Relaxed structures from a DFT study of Pd on Si's site in SiC (P63mc)

They can include metastable forms and reference structures, such as a clean host or a free molecule. Learned potentials proposed many of the starting structures, and made any amorphous part.

A periodic cell (C80PdSi79, charge +2), relaxed in HSE06:
160
Lattice="-6.1558 10.6622 0 7.6948 -2.6655 -10.0772 -12.3116 -5.3311 0" pbc="T T T"
C -6.158 -5.332 -8.189
C -3.087 -5.337 -8.189
C -7.694 -2.664 -8.192
C -4.625 -2.661 -8.193
C 4.624 -2.662 -8.193
C -1.642 -2.607 -8.234
C 1.641 -2.607 -8.233
C -9.232 -0.001 -8.192
C -6.156 -0.001 -8.19
C -3.086 0.002 -8.194
C 0.001 0.009 -8.189
C 3.085 0.004 -8.193
C -10.773 2.663 -8.191
C -7.695 2.656 -8.194
C -4.618 2.656 -8.194
C -1.538 2.666 -8.19
C 1.541 2.668 -8.191
C -6.156 5.213 -8.234
C -3.07 5.326 -8.189
C 0.003 5.33 -8.19
Si -4.631 -6.229 -7.555
Si -6.167 -3.558 -7.555
Pd 0 -3.554 -7.584
Si -7.696 -0.888 -7.558
Si -4.623 -0.887 -7.554
Si 4.62 -0.887 -7.553
Si -9.242 1.768 -7.555
Si -6.157 1.77 -7.554
Si -3.07 1.781 -7.552
Si 0.003 1.792 -7.555
Si 3.079 1.788 -7.555
Si -1.524 4.437 -7.555
Si 1.542 4.443 -7.558
Si 0.009 7.101 -7.554
Si -3.127 -3.583 -7.537
Si -1.538 -0.835 -7.536
Si 1.54 -0.834 -7.536
Si -7.743 4.414 -7.537
Si -4.569 4.416 -7.536
Si -3.03 7.08 -7.535
C -7.694 -6.22 -5.662
C -9.234 -3.552 -5.664
C -6.159 -3.555 -5.664
C -3.087 -3.557 -5.659
C -10.773 -0.89 -5.665
C -7.695 -0.888 -5.664
C -4.617 -0.889 -5.662
C -1.541 -0.88 -5.658
C 1.542 -0.879 -5.658
C -12.309 1.775 -5.663
C -9.235 1.774 -5.664
C -6.155 1.777 -5.663
C -3.076 1.778 -5.663
C 0 1.777 -5.663
C -10.774 4.441 -5.663
C -7.701 4.435 -5.659
C -4.61 4.436 -5.658
C -1.537 4.442 -5.663
C -3.068 7.106 -5.658
C -6.155 7.108 -5.563
Si -9.223 -5.321 -5.035
Si -6.156 -5.331 -5.038
Si -7.696 -2.664 -5.044
Si -4.63 -2.663 -5.037
Si -1.584 -2.64 -5.026
Si -12.309 -0.002 -5.039
Si -9.235 -0.003 -5.044
Si -6.159 -0.002 -5.043
Si -3.087 0.006 -5.034
Si 0.001 0.01 -5.027
Si -13.836 2.669 -5.033
Si -10.772 2.663 -5.039
Si -7.699 2.652 -5.037
Si -4.615 2.654 -5.034
Si -1.537 2.666 -5.035
Si 1.539 2.667 -5.04
Si -9.243 5.325 -5.028
Si -6.156 5.278 -5.027
Si -3.068 5.326 -5.027
Si -4.57 8.023 -5.026
C -10.775 -2.667 -3.152
C -7.695 -2.667 -3.153
C -4.616 -2.667 -3.151
C -12.313 -0.002 -3.15
C -9.235 -0.001 -3.153
C -6.155 0 -3.152
C -10.772 2.666 -3.15
C -7.695 2.666 -3.152
C -12.31 5.33 -3.15
C -9.234 -5.331 -3.15
C -3.077 0 -3.149
C 0 0.001 -3.147
C -13.849 2.665 -3.149
C -4.616 2.666 -3.149
C -1.539 2.665 -3.149
C -9.234 5.33 -3.147
C -6.156 5.332 -3.147
C -3.076 5.33 -3.147
C -7.693 7.995 -3.147
C -4.618 7.995 -3.147
Si -10.772 -4.441 -2.52
Si -7.693 -4.445 -2.532
Si -12.312 -1.778 -2.521
Si -9.239 -1.78 -2.537
Si -6.154 -1.779 -2.536
Si -3.084 -1.774 -2.518
Si -13.848 0.888 -2.518
Si -10.776 0.889 -2.533
Si -7.696 0.89 -2.536
Si -4.615 0.889 -2.529
Si -1.539 0.891 -2.517
Si -6.156 3.546 -2.518
Si -15.381 3.557 -2.517
Si -12.31 3.553 -2.52
Si -9.235 3.552 -2.52
Si -3.075 3.553 -2.518
Si -10.774 6.218 -2.519
Si -7.699 6.217 -2.517
Si -4.612 6.217 -2.517
Si -6.155 8.89 -2.517
C -10.773 -4.443 -0.624
C -12.312 -1.778 -0.624
C -9.238 -1.78 -0.634
C -6.152 -1.78 -0.634
C -13.851 0.889 -0.625
C -10.782 0.893 -0.629
C -7.695 0.893 -0.634
C -4.608 0.893 -0.628
C -1.538 0.888 -0.624
C -15.39 3.552 -0.625
C -12.312 3.553 -0.625
C -9.234 3.554 -0.624
C -6.156 3.554 -0.625
C -3.077 3.554 -0.624
C -13.851 6.209 -0.628
C -10.772 6.219 -0.624
C -7.694 6.219 -0.626
C -4.617 6.219 -0.627
C -9.233 8.884 -0.625
C -6.155 8.884 -0.626
Si -7.695 -2.667 -0.066
Si -9.235 -0.001 -0.066
Si -6.155 0 -0.065
Si -10.781 -2.67 -0.007
Si -12.318 -0.004 -0.006
Si -3.071 -0.002 -0.005
Si -0.001 -0.002 -0.003
Si -13.851 2.664 -0.002
Si -10.773 2.67 -0.007
Si -7.695 2.674 -0.007
Si -4.615 2.672 -0.006
Si -1.541 2.664 -0.002
Si -15.395 5.327 -0.007
Si -12.307 5.327 -0.007
Si -9.232 5.332 -0.003
Si -6.155 5.334 -0.002
Si -3.078 5.331 -0.003
Si -10.765 7.991 -0.007
Si -7.691 7.995 -0.002
Si -4.617 7.995 -0.002

A periodic cell (C80PdSi79, charge +1, net moment 1 μB), relaxed in HSE06:
160
Lattice="-6.1558 10.6622 0 7.6948 -2.6655 -10.0772 -12.3116 -5.3311 0" pbc="T T T"
Si -0.001 -5.329 -10.073
Si 1.54 -2.661 -10.075
Si -3.077 -0.002 -10.073
Si 0.005 -0.002 -10.074
Si 1.544 2.664 -10.074
Si 0.002 5.332 -10.069
Si -4.64 2.652 -10.042
Si -1.517 2.653 -10.04
Si -3.078 5.356 -10.042
C -6.157 -5.331 -8.197
C -3.076 -5.332 -8.197
C -7.697 -2.664 -8.195
C -4.616 -2.663 -8.197
C -1.536 -2.663 -8.194
C 1.539 -2.664 -8.187
C 4.616 -2.667 -8.191
C -9.235 -0.001 -8.189
C -6.16 0 -8.192
C -3.076 0.002 -8.19
C 0.001 0 -8.187
C 3.075 0.001 -8.193
C -10.774 2.662 -8.195
C -7.697 2.662 -8.192
C -4.628 2.659 -8.161
C -1.528 2.66 -8.161
C 1.54 2.665 -8.186
C -6.153 5.332 -8.19
C -3.078 5.343 -8.162
C -0.001 5.331 -8.185
Si -4.617 -6.224 -7.578
Si -6.159 -3.551 -7.579
Si -3.074 -3.552 -7.578
Si 0.001 -3.553 -7.559
Si -7.697 -0.89 -7.561
Si -4.618 -0.884 -7.573
Si -1.537 -0.888 -7.559
Si 1.539 -0.888 -7.558
Si 4.613 -0.889 -7.574
Si -9.237 1.776 -7.561
Si 3.079 1.777 -7.561
Si -7.691 4.439 -7.572
Si 1.539 4.442 -7.556
Si 0 7.108 -7.559
Si -6.166 1.772 -7.548
Si -3.078 1.775 -7.549
Si 0.009 1.772 -7.544
Si -4.618 4.443 -7.549
Si -1.536 4.444 -7.547
Si -3.078 7.117 -7.546
C -7.704 -6.224 -5.681
C -9.233 -3.554 -5.665
C -6.16 -3.551 -5.684
C -3.073 -3.551 -5.683
C -10.773 -0.889 -5.662
C -7.696 -0.889 -5.665
C -4.617 -0.877 -5.681
C -1.539 -0.888 -5.663
C 1.538 -0.888 -5.663
C -12.312 1.778 -5.664
C -9.235 1.777 -5.665
C -6.161 1.775 -5.657
C -3.078 1.777 -5.657
C 0.004 1.775 -5.655
C -10.773 4.438 -5.683
C -7.685 4.437 -5.68
C -4.617 4.443 -5.657
C -1.538 4.443 -5.656
C -6.155 7.109 -5.664
C -3.078 7.112 -5.656
Si -6.156 -5.331 -5.101
Si -4.617 -2.664 -5.102
Si -9.233 5.331 -5.101
Si -7.697 -2.665 -5.048
Si -1.536 -2.664 -5.047
Si -9.235 -0.001 -5.042
Si -6.158 -0.001 -5.046
Si -3.077 0.001 -5.045
Si 0.001 0 -5.038
Si 3.077 0.001 -5.048
Si -10.774 2.663 -5.047
Si -7.698 2.664 -5.045
Si -4.619 2.665 -5.038
Si -1.537 2.665 -5.037
Si 1.54 2.666 -5.038
Si -6.155 5.332 -5.045
Si -3.077 5.332 -5.038
Si 0 5.331 -5.039
Si -4.617 7.999 -5.039
Si -1.538 7.997 -5.045
C -9.237 -5.335 -3.156
C -10.773 -2.665 -3.15
C -7.699 -2.663 -3.152
C -4.616 -2.561 -3.229
C -12.312 -0.001 -3.151
C -9.234 0 -3.152
C -6.154 0.005 -3.155
C -3.08 0.004 -3.154
C 0 -0.001 -3.15
C -13.855 2.665 -3.154
C -10.773 2.661 -3.152
C -7.69 2.666 -3.154
C -1.54 2.665 -3.15
C -12.402 5.28 -3.227
C -9.143 5.28 -3.227
C -6.153 5.328 -3.154
C -3.079 5.331 -3.15
C -7.69 7.999 -3.152
C -4.617 7.997 -3.15
C -4.618 2.665 -3.15
Si -10.777 -4.439 -2.519
Si -7.722 -4.424 -2.506
Si -12.313 -1.778 -2.521
Si -9.241 -1.773 -2.519
Si -6.185 -1.764 -2.505
Si -3.048 -1.763 -2.506
Si -13.851 0.883 -2.518
Si -10.774 0.88 -2.519
Si -7.699 0.886 -2.516
Si -4.616 0.892 -2.516
Si -1.534 0.892 -2.518
Si -12.309 3.522 -2.505
Si -9.237 3.523 -2.504
Si -15.392 3.553 -2.518
Si -6.153 3.554 -2.516
Si -3.078 3.554 -2.519
Pd -10.772 6.221 -2.505
Si -7.668 6.239 -2.504
Si -4.612 6.223 -2.517
Si -6.148 8.889 -2.517
C -10.774 -4.444 -0.627
C -12.311 -1.777 -0.628
C -9.232 -1.777 -0.626
C -6.154 -1.777 -0.621
C -13.851 0.888 -0.627
C -10.771 0.89 -0.626
C -7.693 0.889 -0.626
C -4.617 0.889 -0.625
C -1.539 0.888 -0.627
C -15.392 3.553 -0.626
C -12.313 3.554 -0.62
C -9.232 3.555 -0.62
C -6.157 3.555 -0.625
C -3.079 3.554 -0.627
C -13.852 6.219 -0.621
C -7.695 6.219 -0.619
C -4.618 6.22 -0.626
C -9.234 8.884 -0.621
C -6.158 8.883 -0.624
C -10.774 6.218 -0.424
Si -10.773 -2.666 -0.007
Si -12.312 0 -0.007
Si -9.232 0.001 -0.003
Si -3.077 0.004 0
Si -0.001 -0.002 -0.004
Si -13.857 2.662 -0.001
Si -4.617 2.667 -0.003
Si -1.539 2.666 -0.008
Si -15.396 5.327 -0.001
Si -3.08 5.331 -0.005
Si -4.619 7.996 0

A periodic cell (C80PdSi79, net moment 2 μB), relaxed in HSE06:
160
Lattice="-6.1558 10.6622 0 7.6948 -2.6655 -10.0772 -12.3116 -5.3311 0" pbc="T T T"
Si -4.633 2.665 -10.055
Si -1.523 2.665 -10.054
Si 1.545 2.665 -10.075
Si -3.077 5.342 -10.051
Si 0.002 5.329 -10.074
C -6.157 -5.331 -8.195
C -3.076 -5.332 -8.194
C -7.696 -2.665 -8.193
C -4.616 -2.664 -8.195
C -1.536 -2.663 -8.194
C 1.539 -2.665 -8.189
C 4.616 -2.668 -8.193
C -9.235 0.001 -8.188
C -6.16 0 -8.192
C -3.076 0.004 -8.192
C 0.001 0.001 -8.189
C 3.074 0.001 -8.195
C -10.775 2.666 -8.19
C -7.698 2.661 -8.192
C -4.63 2.659 -8.166
C -1.526 2.661 -8.164
C 1.542 2.665 -8.186
C -6.152 5.332 -8.193
C -3.077 5.344 -8.164
C 0.001 5.332 -8.186
Si -4.617 -6.219 -7.563
Si -6.159 -3.553 -7.57
Si -3.073 -3.553 -7.57
Si 0.001 -3.554 -7.56
Si -7.696 -0.889 -7.56
Si -4.617 -0.884 -7.57
Si -1.538 -0.887 -7.56
Si 1.538 -0.889 -7.559
Si 4.611 -0.891 -7.571
Si -9.236 1.778 -7.558
Si -3.077 1.778 -7.553
Si 3.079 1.776 -7.559
Si -7.688 4.439 -7.57
Si -4.616 4.442 -7.552
Si -1.537 4.444 -7.55
Si 1.539 4.443 -7.556
Si -0.001 7.11 -7.557
Si -6.163 1.773 -7.55
Si 0.007 1.774 -7.547
Si -3.078 7.115 -7.548
C -7.711 -6.226 -5.687
C -9.234 -3.554 -5.664
C -6.162 -3.552 -5.679
C -3.071 -3.553 -5.679
C -10.772 -0.887 -5.662
C -7.697 -0.889 -5.664
C -4.617 -0.881 -5.679
C -1.54 -0.889 -5.665
C 1.534 -0.889 -5.665
C -12.312 1.781 -5.662
C -9.236 1.78 -5.662
C -6.158 1.772 -5.658
C -3.076 1.776 -5.659
C 0.004 1.775 -5.655
C -10.773 4.447 -5.668
C -7.678 4.435 -5.686
C -4.613 4.441 -5.66
C -1.535 4.444 -5.657
C -6.155 7.107 -5.665
C -3.079 7.11 -5.657
Si -6.171 -5.331 -5.07
Si -4.616 -2.67 -5.085
Si -9.219 5.331 -5.07
Si -10.772 -2.664 -5.037
Si -7.697 -2.665 -5.042
Si -1.536 -2.666 -5.043
Si -12.31 0.003 -5.038
Si -9.235 0.003 -5.04
Si -6.157 -0.004 -5.042
Si -3.078 -0.002 -5.043
Si -0.002 -0.001 -5.038
Si 3.072 -0.001 -5.042
Si -10.773 2.673 -5.04
Si -7.693 2.666 -5.043
Si -4.617 2.663 -5.039
Si -1.537 2.666 -5.038
Si -6.15 5.329 -5.041
Si -3.075 5.331 -5.038
Si -4.618 7.997 -5.038
Si -1.542 8 -5.042
C -9.268 -5.33 -3.152
C -7.708 -2.663 -3.152
C -4.616 -2.562 -3.217
C -9.235 0.006 -3.151
C -6.156 -0.002 -3.152
C -3.078 0.001 -3.152
C -13.862 2.659 -3.153
C -7.683 2.659 -3.153
C -4.614 2.661 -3.15
C -12.477 5.281 -3.222
C -9.068 5.28 -3.222
C -6.122 5.33 -3.151
C -7.683 7.997 -3.152
C -10.777 -2.662 -3.149
C -12.308 0.005 -3.15
C -0.01 0.001 -3.15
C -10.773 2.679 -3.148
C -1.538 2.667 -3.15
C -3.068 5.328 -3.15
C -4.617 7.996 -3.15
Si -10.79 -4.439 -2.52
Si -7.737 -4.436 -2.515
Si -12.312 -1.773 -2.52
Si -9.242 -1.771 -2.52
Si -6.178 -1.779 -2.51
Si -3.054 -1.778 -2.511
Si -13.849 0.886 -2.52
Si -10.772 0.897 -2.519
Si -7.694 0.887 -2.519
Si -4.617 0.885 -2.519
Si -1.541 0.891 -2.519
Si -12.326 3.548 -2.515
Si -9.22 3.547 -2.515
Si -15.396 3.558 -2.521
Si -6.147 3.556 -2.52
Si -3.076 3.553 -2.52
Pd -10.772 6.2 -2.533
Si -7.653 6.224 -2.513
Si -4.6 6.22 -2.519
Si -6.151 8.888 -2.518
C -10.778 -4.441 -0.625
C -12.312 -1.774 -0.627
C -9.234 -1.774 -0.626
C -6.155 -1.778 -0.623
C -13.85 0.89 -0.626
C -10.771 0.894 -0.626
C -7.693 0.89 -0.626
C -4.617 0.887 -0.625
C -1.541 0.889 -0.626
C -15.392 3.555 -0.627
C -12.315 3.558 -0.623
C -9.229 3.559 -0.623
C -6.154 3.555 -0.626
C -3.078 3.554 -0.626
C -13.86 6.22 -0.622
C -7.685 6.22 -0.62
C -4.613 6.221 -0.624
C -9.233 8.883 -0.623
C -6.156 8.886 -0.623
C -10.773 6.219 -0.438
Si -10.774 -2.664 -0.004
Si -7.695 -2.666 -0.001
Si -12.31 0.003 -0.005
Si -9.233 0.003 -0.004
Si -6.155 0.001 0
Si -3.078 -0.001 -0.002
Si -0.002 0.001 -0.001
Si -13.854 2.667 -0.003
Si -10.772 2.673 -0.003
Si -7.692 2.667 -0.001
Si -4.617 2.666 -0.004
Si -1.539 2.667 -0.005
Si -15.396 5.33 -0.002
Si -3.077 5.332 -0.004
Si -4.617 7.997 -0.001

A periodic cell (C80PdSi79, charge -2, net moment 2 μB), relaxed in HSE06:
160
Lattice="-6.1558 10.6622 0 7.6948 -2.6655 -10.0772 -12.3116 -5.3311 0" pbc="T T T"
Si -4.599 2.675 -10.051
Si -3.077 5.309 -10.05
Si -1.555 2.676 -10.048
C -6.156 -5.33 -8.198
C -3.075 -5.332 -8.199
C -7.695 -2.666 -8.196
C -4.615 -2.661 -8.199
C -1.536 -2.663 -8.196
C 1.54 -2.663 -8.188
C 4.616 -2.666 -8.196
C -9.236 -0.001 -8.19
C -6.164 0 -8.198
C -3.074 0.006 -8.198
C 0.002 0 -8.187
C 3.074 0.002 -8.199
C -10.775 2.664 -8.195
C -7.699 2.659 -8.197
C 1.543 2.664 -8.186
C -6.15 5.332 -8.198
C -0.001 5.331 -8.187
C -4.642 2.651 -8.15
C -1.512 2.653 -8.146
C -3.076 5.359 -8.148
Si -4.616 -6.22 -7.561
Si -6.154 -3.552 -7.562
Si -3.075 -3.552 -7.562
Si 0.001 -3.556 -7.561
Si -7.694 -0.89 -7.56
Si -4.616 -0.876 -7.571
Si -1.541 -0.886 -7.561
Si 1.537 -0.889 -7.559
Si 4.611 -0.892 -7.57
Si -9.236 1.779 -7.56
Si -3.078 1.783 -7.553
Si 3.08 1.776 -7.559
Si -7.685 4.438 -7.571
Si -4.613 4.44 -7.553
Si -1.542 4.441 -7.551
Si 1.537 4.442 -7.558
Si -0.003 7.109 -7.56
Si -6.165 1.772 -7.542
Si 0.008 1.773 -7.538
Si -3.078 7.116 -7.54
C -7.709 -6.225 -5.699
C -9.231 -3.555 -5.665
C -6.158 -3.551 -5.681
C -3.074 -3.551 -5.681
C -10.772 -0.889 -5.662
C -7.696 -0.89 -5.665
C -4.617 -0.871 -5.699
C -1.541 -0.888 -5.665
C 1.535 -0.888 -5.664
C -12.313 1.78 -5.664
C -9.236 1.778 -5.665
C -6.166 1.772 -5.652
C -3.075 1.779 -5.656
C -10.773 4.44 -5.68
C -7.682 4.435 -5.698
C -4.615 4.443 -5.657
C -1.535 4.446 -5.653
C -6.157 7.108 -5.665
C 0.01 1.773 -5.646
C -3.08 7.116 -5.649
Si -6.157 -5.33 -5.044
Si -10.766 -2.667 -5.034
Si -7.685 -2.671 -5.038
Si -4.616 -2.662 -5.045
Si -1.547 -2.67 -5.039
Si -12.31 0.005 -5.037
Si -9.23 0.002 -5.039
Si -6.151 -0.004 -5.037
Si -3.085 -0.001 -5.04
Si -0.002 -0.004 -5.034
Si 3.082 -0.005 -5.042
Si -13.852 2.676 -5.037
Si -10.773 2.677 -5.038
Si -7.697 2.672 -5.036
Si -4.621 2.664 -5.04
Si -1.536 2.666 -5.037
Si -9.232 5.332 -5.043
Si -6.16 5.327 -5.04
Si -3.078 5.333 -5.037
Si -4.621 7.997 -5.035
C -9.261 -5.331 -3.153
C -7.694 -2.666 -3.152
C -4.615 -2.489 -3.243
C -9.233 0.001 -3.15
C -3.067 0.021 -3.15
C -10.773 2.669 -3.152
C -12.468 5.242 -3.242
C -9.081 5.247 -3.239
C -7.696 7.997 -3.152
C -10.77 -2.664 -3.147
C -12.306 0.003 -3.149
C -6.166 0.011 -3.149
C -0.009 -0.001 -3.146
C -13.862 2.645 -3.149
C -7.69 2.652 -3.148
C -4.617 2.665 -3.149
C -1.532 2.674 -3.148
C -6.132 5.333 -3.15
C -3.073 5.325 -3.148
C -4.622 7.996 -3.148
Si -7.691 -4.455 -2.528
Si -10.781 -4.446 -2.522
Si -12.307 -1.771 -2.521
Si -9.224 -1.779 -2.522
Si -6.139 -1.78 -2.527
Si -3.092 -1.777 -2.528
Si -13.852 0.885 -2.522
Si -10.768 0.9 -2.523
Si -7.69 0.892 -2.523
Si -4.619 0.884 -2.525
Si -1.541 0.896 -2.522
Si -15.391 3.555 -2.526
Si -12.319 3.567 -2.526
Si -9.227 3.571 -2.525
Si -6.16 3.556 -2.525
Si -3.079 3.552 -2.523
Pd -10.776 6.221 -2.497
Si -7.701 6.209 -2.525
Si -4.611 6.217 -2.522
Si -6.166 8.88 -2.52
C -10.775 -4.443 -0.627
C -12.31 -1.775 -0.628
C -9.229 -1.777 -0.627
C -6.148 -1.778 -0.625
C -13.851 0.888 -0.627
C -10.77 0.893 -0.627
C -7.692 0.89 -0.625
C -4.617 0.889 -0.627
C -1.54 0.89 -0.626
C -15.393 3.553 -0.631
C -12.314 3.558 -0.625
C -9.23 3.561 -0.624
C -6.157 3.556 -0.627
C -3.079 3.554 -0.628
C -13.849 6.215 -0.626
C -7.696 6.216 -0.622
C -4.616 6.219 -0.625
C -9.238 8.884 -0.625
C -6.159 8.883 -0.624
C -10.771 6.218 -0.358
Si -10.768 -2.665 -0.006
Si -7.68 -2.671 -0.012
Si -12.308 0.005 -0.006
Si -9.23 0.002 -0.006
Si -6.154 -0.008 -0.005
Si -3.081 -0.01 -0.007
Si -0.002 -0.002 -0.005
Si -13.848 2.673 -0.009
Si -10.77 2.681 -0.012
Si -7.7 2.671 -0.004
Si -4.621 2.665 -0.008
Si -1.538 2.666 -0.005
Si -15.383 5.331 -0.008
Si -6.163 5.333 -0.003
Si -3.078 5.332 -0.005
Si -7.707 7.99 -0.007
Si -4.618 7.997 -0.004
